Relaxed structures from a DFT study of RhCl(PF3) adsorbed on Si-terminated MnP-type RhSi(011) (axes b < a < c)

They can include metastable forms and reference structures, such as a clean host or a free molecule. Learned potentials proposed many of the starting structures, and made any amorphous part.

A slab (ClF3PRh49Si48), relaxed in rev-vdW-DF2 with the first 48 atoms held:
102
Lattice="13.2151 0 0 -5.5688 11.9845 0 0 0 25" pbc="T T F"
Si 12.645 1.027 6
Si 5.431 1.414 6
Si 7.949 4.023 6
Si 0.735 4.41 6
Si 3.253 7.019 6
Si 9.255 7.406 6
Si -1.443 10.016 6
Si 4.559 10.403 6
Rh 10.353 0.718 6.726
Rh 1.421 2.201 6.726
Rh 5.657 3.714 6.726
Rh 9.94 5.197 6.726
Rh 0.961 6.71 6.726
Rh 5.244 8.194 6.726
Rh -3.735 9.707 6.726
Rh 0.548 11.19 6.726
Rh 3.475 0.243 6.992
Rh 7.711 1.756 6.992
Rh -1.221 3.239 6.992
Rh 3.015 4.752 6.992
Rh 7.298 6.235 6.992
Rh -1.681 7.748 6.992
Rh 2.602 9.231 6.992
Rh 6.838 10.744 6.992
Si 3.701 2.543 7.718
Si 9.702 2.93 7.718
Si -0.995 5.539 7.718
Si 5.006 5.926 7.718
Si 7.524 8.535 7.718
Si 0.31 8.922 7.718
Si 2.828 11.531 7.718
Si -4.386 11.918 7.718
Si 0.161 2.173 8.795
Si 6.162 2.559 8.795
Si 8.68 5.169 8.795
Si 1.466 5.556 8.795
Si 3.984 8.165 8.795
Si -3.23 8.552 8.795
Si -0.712 11.161 8.795
Si 5.289 11.548 8.795
Rh 6.848 0.35 9.521
Rh 11.084 1.863 9.521
Rh 2.152 3.346 9.521
Rh 6.388 4.859 9.521
Rh -2.544 6.343 9.521
Rh 1.692 7.856 9.521
Rh 5.975 9.339 9.521
Rh -3.004 10.852 9.521
Rh 4.224 1.396 9.737
Rh -0.475 4.393 9.733
Rh 3.746 5.913 9.729
Rh 8.043 7.382 9.729
Rh -0.95 8.909 9.745
Rh 3.351 10.383 9.735
Rh 7.571 11.903 9.731
Rh 8.457 2.941 9.758
Si 9.131 0.708 10.484
Si 1.928 1.081 10.483
Si 4.425 3.704 10.48
Si 10.458 4.086 10.537
Si -0.265 6.697 10.492
Si 5.743 7.083 10.486
Si 8.262 9.686 10.494
Si 1.061 10.07 10.486
Si 6.986 3.775 11.634
Si 9.443 6.446 11.574
Si 5.628 0.466 11.662
Si 11.715 0.797 11.656
Si 0.917 3.453 11.653
Si 2.33 6.802 11.668
Si 4.751 9.453 11.669
Si -2.376 9.793 11.655
Rh 3.322 0.174 12.263
Rh 7.723 1.571 12.267
Rh -1.387 3.174 12.3
Rh 3.024 4.581 12.259
Rh 7.135 6.155 12.261
Rh -1.702 7.567 12.254
Rh 2.447 9.162 12.276
Rh 6.855 10.563 12.256
Rh 0.721 1.165 12.507
Rh 5.022 2.642 12.503
Rh 9.159 4.155 12.536
Rh 0.343 5.625 12.495
Rh 4.555 7.167 12.523
Rh -0.15 10.162 12.5
Rh 4.158 11.631 12.505
Rh 8.86 8.654 12.577
Si 2.713 2.35 13.046
Si 0.535 7.936 13.039
Si 9.959 1.945 13.064
Si 5.237 4.944 13.064
Si 6.553 8.346 13.074
Si -4.136 10.948 13.072
Si 1.849 11.337 13.054
Si -1.838 5.287 13.274
Rh 9.514 6.333 14.054
Cl 8.464 4.476 15.093
F -1.999 8.769 15.519
P -3.184 7.731 15.637
F 8.935 8.722 16.205
F -2.745 7.096 17.016

A slab (ClF3PRh49Si48), relaxed in rev-vdW-DF2 with the first 48 atoms held:
102
Lattice="13.2151 0 0 -5.5688 11.9845 0 0 0 25" pbc="T T F"
Si 12.645 1.027 6
Si 5.431 1.414 6
Si 7.949 4.023 6
Si 0.735 4.41 6
Si 3.253 7.019 6
Si 9.255 7.406 6
Si -1.443 10.016 6
Si 4.559 10.403 6
Rh 10.353 0.718 6.726
Rh 1.421 2.201 6.726
Rh 5.657 3.714 6.726
Rh 9.94 5.197 6.726
Rh 0.961 6.71 6.726
Rh 5.244 8.194 6.726
Rh -3.735 9.707 6.726
Rh 0.548 11.19 6.726
Rh 3.475 0.243 6.992
Rh 7.711 1.756 6.992
Rh -1.221 3.239 6.992
Rh 3.015 4.752 6.992
Rh 7.298 6.235 6.992
Rh -1.681 7.748 6.992
Rh 2.602 9.231 6.992
Rh 6.838 10.744 6.992
Si 3.701 2.543 7.718
Si 9.702 2.93 7.718
Si -0.995 5.539 7.718
Si 5.006 5.926 7.718
Si 7.524 8.535 7.718
Si 0.31 8.922 7.718
Si 2.828 11.531 7.718
Si -4.386 11.918 7.718
Si 0.161 2.173 8.795
Si 6.162 2.559 8.795
Si 8.68 5.169 8.795
Si 1.466 5.556 8.795
Si 3.984 8.165 8.795
Si -3.23 8.552 8.795
Si -0.712 11.161 8.795
Si 5.289 11.548 8.795
Rh 6.848 0.35 9.521
Rh 11.084 1.863 9.521
Rh 2.152 3.346 9.521
Rh 6.388 4.859 9.521
Rh -2.544 6.343 9.521
Rh 1.692 7.856 9.521
Rh 5.975 9.339 9.521
Rh -3.004 10.852 9.521
Rh 4.231 1.394 9.724
Rh 8.439 2.919 9.731
Rh -0.469 4.389 9.728
Rh 3.742 5.915 9.724
Rh 8.048 7.388 9.732
Rh -0.954 8.914 9.731
Rh 3.352 10.383 9.733
Rh 7.569 11.925 9.742
Si 9.12 0.706 10.478
Si 1.948 1.097 10.46
Si 4.421 3.706 10.472
Si 10.447 4.076 10.476
Si -0.265 6.698 10.473
Si 5.75 7.075 10.486
Si 8.246 9.71 10.49
Si 1.053 10.068 10.478
Si 5.59 0.445 11.649
Si 11.687 0.759 11.661
Si 0.941 3.408 11.678
Si 7.003 3.785 11.668
Si 9.429 6.436 11.661
Si 2.315 6.773 11.66
Si 4.751 9.443 11.672
Si -2.429 9.789 11.69
Rh 3.287 0.142 12.199
Rh 7.7 1.569 12.249
Rh -1.388 3.15 12.237
Rh 3.013 4.562 12.244
Rh -1.684 7.56 12.238
Rh 7.125 6.145 12.261
Rh 2.438 9.148 12.251
Rh 6.842 10.53 12.274
Rh 0.678 1.105 12.409
Rh 5.003 2.618 12.466
Rh 9.233 4.152 12.5
Rh 0.321 5.614 12.482
Rh 4.535 7.151 12.501
Rh 8.837 8.606 12.458
Rh -0.169 10.141 12.494
Rh 4.132 11.619 12.499
Si 9.93 1.941 13.042
Si -1.979 5.328 13.032
Si 0.54 7.926 13.03
Si 1.823 11.322 13.033
Si 5.222 4.924 13.053
Si 6.536 8.325 13.07
Si 2.714 2.369 13.203
Si -4.162 10.912 13.288
Rh 2.181 0.815 14.733
Cl -3.834 10.397 15.427
F 0.559 3.476 15.666
P 0.949 1.99 16.059
F -0.522 1.46 16.313
F 1.327 2.287 17.572

A slab (ClF3PRh49Si48), relaxed in rev-vdW-DF2 with the first 48 atoms held:
102
Lattice="13.2151 0 0 -5.5688 11.9845 0 0 0 25" pbc="T T F"
Si 12.645 1.027 6
Si 5.431 1.414 6
Si 7.949 4.023 6
Si 0.735 4.41 6
Si 3.253 7.019 6
Si 9.255 7.406 6
Si -1.443 10.016 6
Si 4.559 10.403 6
Rh 10.353 0.718 6.726
Rh 1.421 2.201 6.726
Rh 5.657 3.714 6.726
Rh 9.94 5.197 6.726
Rh 0.961 6.71 6.726
Rh 5.244 8.194 6.726
Rh -3.735 9.707 6.726
Rh 0.548 11.19 6.726
Rh 3.475 0.243 6.992
Rh 7.711 1.756 6.992
Rh -1.221 3.239 6.992
Rh 3.015 4.752 6.992
Rh 7.298 6.235 6.992
Rh -1.681 7.748 6.992
Rh 2.602 9.231 6.992
Rh 6.838 10.744 6.992
Si 3.701 2.543 7.718
Si 9.702 2.93 7.718
Si -0.995 5.539 7.718
Si 5.006 5.926 7.718
Si 7.524 8.535 7.718
Si 0.31 8.922 7.718
Si 2.828 11.531 7.718
Si -4.386 11.918 7.718
Si 0.161 2.173 8.795
Si 6.162 2.559 8.795
Si 8.68 5.169 8.795
Si 1.466 5.556 8.795
Si 3.984 8.165 8.795
Si -3.23 8.552 8.795
Si -0.712 11.161 8.795
Si 5.289 11.548 8.795
Rh 6.848 0.35 9.521
Rh 11.084 1.863 9.521
Rh 2.152 3.346 9.521
Rh 6.388 4.859 9.521
Rh -2.544 6.343 9.521
Rh 1.692 7.856 9.521
Rh 5.975 9.339 9.521
Rh -3.004 10.852 9.521
Rh 4.22 1.389 9.729
Rh 8.442 2.916 9.748
Rh -0.473 4.39 9.735
Rh 3.748 5.911 9.732
Rh 8.048 7.389 9.736
Rh 3.349 10.386 9.731
Rh 7.569 11.906 9.73
Rh -0.936 8.933 9.758
Si 9.125 0.706 10.494
Si 1.921 1.089 10.488
Si 4.438 3.694 10.489
Si 10.453 4.078 10.487
Si -0.262 6.7 10.484
Si 5.753 7.073 10.482
Si 8.248 9.696 10.481
Si 1.065 10.08 10.533
Si 5.623 0.453 11.577
Si -2.406 9.77 11.636
Si 11.722 0.81 11.669
Si 0.927 3.459 11.67
Si 7.018 3.802 11.656
Si 9.452 6.458 11.662
Si 2.322 6.785 11.656
Si 4.743 9.445 11.651
Rh 3.316 0.167 12.265
Rh 7.687 1.579 12.267
Rh -1.377 3.169 12.278
Rh 3.029 4.569 12.256
Rh 7.146 6.169 12.263
Rh -1.67 7.563 12.267
Rh 2.438 9.16 12.288
Rh 6.847 10.574 12.259
Rh 0.732 1.174 12.523
Rh 9.242 4.17 12.503
Rh 0.333 5.638 12.504
Rh 4.543 7.157 12.505
Rh 8.845 8.635 12.504
Rh -0.232 10.145 12.533
Rh 4.166 11.618 12.494
Rh 5.033 2.659 12.559
Si 9.925 1.944 13.045
Si 6.536 8.342 13.046
Si 2.731 2.352 13.076
Si 5.254 4.956 13.059
Si -1.975 5.345 13.055
Si 0.567 7.938 13.062
Si -4.154 10.937 13.064
Si 1.983 11.267 13.253
Rh 5.723 0.342 14.07
Cl -0.934 10.48 15.091
P 6.472 1.615 15.662
F 6.404 3.198 15.661
F 8.001 1.492 16.047
F 5.87 1.396 17.106

A slab (ClF3PRh49Si48), relaxed in rev-vdW-DF2 with the first 48 atoms held:
102
Lattice="13.2151 0 0 -5.5688 11.9845 0 0 0 25" pbc="T T F"
Si 12.645 1.027 6
Si 5.431 1.414 6
Si 7.949 4.023 6
Si 0.735 4.41 6
Si 3.253 7.019 6
Si 9.255 7.406 6
Si -1.443 10.016 6
Si 4.559 10.403 6
Rh 10.353 0.718 6.726
Rh 1.421 2.201 6.726
Rh 5.657 3.714 6.726
Rh 9.94 5.197 6.726
Rh 0.961 6.71 6.726
Rh 5.244 8.194 6.726
Rh -3.735 9.707 6.726
Rh 0.548 11.19 6.726
Rh 3.475 0.243 6.992
Rh 7.711 1.756 6.992
Rh -1.221 3.239 6.992
Rh 3.015 4.752 6.992
Rh 7.298 6.235 6.992
Rh -1.681 7.748 6.992
Rh 2.602 9.231 6.992
Rh 6.838 10.744 6.992
Si 3.701 2.543 7.718
Si 9.702 2.93 7.718
Si -0.995 5.539 7.718
Si 5.006 5.926 7.718
Si 7.524 8.535 7.718
Si 0.31 8.922 7.718
Si 2.828 11.531 7.718
Si -4.386 11.918 7.718
Si 0.161 2.173 8.795
Si 6.162 2.559 8.795
Si 8.68 5.169 8.795
Si 1.466 5.556 8.795
Si 3.984 8.165 8.795
Si -3.23 8.552 8.795
Si -0.712 11.161 8.795
Si 5.289 11.548 8.795
Rh 6.848 0.35 9.521
Rh 11.084 1.863 9.521
Rh 2.152 3.346 9.521
Rh 6.388 4.859 9.521
Rh -2.544 6.343 9.521
Rh 1.692 7.856 9.521
Rh 5.975 9.339 9.521
Rh -3.004 10.852 9.521
Rh 4.228 1.405 9.743
Rh 8.438 2.918 9.735
Rh -0.479 4.392 9.736
Rh 3.742 5.917 9.733
Rh 8.06 7.396 9.687
Rh -0.952 8.912 9.739
Rh 3.357 10.384 9.735
Rh 7.565 11.897 9.739
Si 5.747 7.105 10.421
Si 9.131 0.707 10.482
Si 1.926 1.082 10.479
Si 4.424 3.712 10.508
Si 10.417 4.077 10.536
Si -0.267 6.697 10.484
Si 8.24 9.688 10.499
Si 1.062 10.07 10.481
Si 9.463 6.457 11.617
Si 5.62 0.466 11.664
Si 11.709 0.777 11.668
Si 0.926 3.461 11.665
Si 6.999 3.783 11.655
Si 2.32 6.774 11.666
Si 4.777 9.412 11.692
Si -2.387 9.775 11.67
Rh 7.164 6.131 12.041
Rh 3.315 0.166 12.259
Rh 7.722 1.578 12.256
Rh -1.384 3.166 12.264
Rh 3.024 4.558 12.294
Rh -1.676 7.568 12.274
Rh 2.454 9.155 12.254
Rh 6.832 10.539 12.298
Rh 4.554 7.104 12.439
Rh 0.717 1.158 12.499
Rh 5.036 2.649 12.521
Rh 0.325 5.636 12.507
Rh 8.826 8.607 12.505
Rh -0.149 10.157 12.499
Rh 4.15 11.618 12.496
Rh 9.227 4.196 12.658
Si 0.558 7.945 13.043
Si 9.946 1.951 13.056
Si 2.712 2.339 13.055
Si -1.96 5.342 13.066
Si -4.155 10.92 13.052
Si 1.848 11.332 13.05
Si 5.237 4.951 13.204
Si 6.509 8.281 13.226
Rh 6.493 6.328 14.583
Cl 8.204 4.703 15.013
F 3.901 7.129 16.337
P 5.429 6.73 16.448
F 5.881 7.905 17.409
F 5.262 5.6 17.543
